Relaxed point defects in Mg5Cd4PdSi10P20 (I-4)

Each is one defect in a periodic cell, named by the atoms that it adds and removes. Nearby atoms may have rearranged, and its site needn't be the most stable one. Unless it was free, the lattice is the bulk crystal's, which may come from another functional.

One Mg vacancy (Cd8Mg9P40Pd2Si20), relaxed in r2SCAN:
79
Lattice="0 0 10.1355 0 -12.7772 0 12.7772 -12.7772 20.2711" pbc="T T T"
P 0.447 -8.156 1.213
Cd 1.243 -10.269 2.461
P 1.754 -5.956 3.89
P 0.778 -1.729 3.85
Si 2.501 -7.647 5.187
Mg 1.223 -3.854 5.205
P 3.435 -16.007 6.266
P 1.728 -11.995 6.285
P 0.847 -8.382 6.612
Pd 0 -6.387 7.621
Si 3.87 -5.025 7.554
Cd 2.505 -14.02 7.676
Si 1.315 -10.311 7.734
P 1.948 -5.481 8.623
P 5.616 -17.419 8.935
P 4.619 -13.225 8.923
P 3.146 -9.844 8.953
P 0.45 -1.97 9.045
Mg 2.508 -7.609 9.981
Si 1.202 -3.829 10.032
Si 6.387 -6.387 10.135
Si 3.827 -11.571 10.24
Mg 5.165 -15.286 10.291
P 1.967 -12.325 11.225
P 4.643 -7.158 11.336
P 2.928 -3.146 11.317
P 7.293 -14.726 11.648
P 5.481 -10.827 11.648
Si 2.461 -14.093 12.537
Si 7.748 -16.648 12.717
Pd 6.386 -12.776 12.653
Si 5.025 -8.904 12.716
Cd 3.794 -5.138 12.69
P 4.392 -13.625 13.658
P 8.382 -11.928 13.658
P 5.892 -17.048 13.928
P 6.881 -8.505 13.929
P 3.229 -9.337 14.006
Si 5.125 -15.279 15.084
Mg 8.92 -14.001 15.066
Mg 3.853 -11.551 15.065
Si 7.648 -10.275 15.085
Mg 6.387 -6.387 15.204
P 6.818 -14.532 16.381
P 5.955 -11.02 16.381
P 9.338 -9.545 16.402
P 8.503 -18.671 16.478
P 4.27 -6.882 16.478
Si 8.904 -20.526 17.69
Cd 7.637 -16.572 17.715
Si 6.387 -12.776 17.732
Cd 5.138 -8.98 17.716
Cd 10.272 -11.531 17.813
P 10.826 -20.071 18.759
P 9.627 -15.706 19.09
P 8.156 -12.327 19.057
P 7.158 -8.132 19.071
Mg 10.266 -17.942 20.115
Si 11.571 -21.724 20.167
Si 8.945 -13.98 20.376
Mg 7.609 -10.267 20.426
P 10.807 -13.229 21.36
P 9.845 -22.407 21.453
P 8.132 -18.394 21.472
P 12.326 -17.397 21.485
Cd 11.529 -15.283 22.732
Si 10.312 -11.461 22.672
Cd 8.979 -20.416 22.826
Si 12.775 -19.165 22.81
P 11.995 -23.824 24.122
P 9.544 -16.214 24.143
P 11.019 -19.597 24.16
Si 12.776 -12.777 25.34
Mg 11.55 -21.698 25.476
Si 10.273 -17.905 25.458
P 11.045 -13.556 26.557
P 11.927 -17.171 26.885
Si 11.458 -15.24 28.006
P 12.326 -23.585 29.32
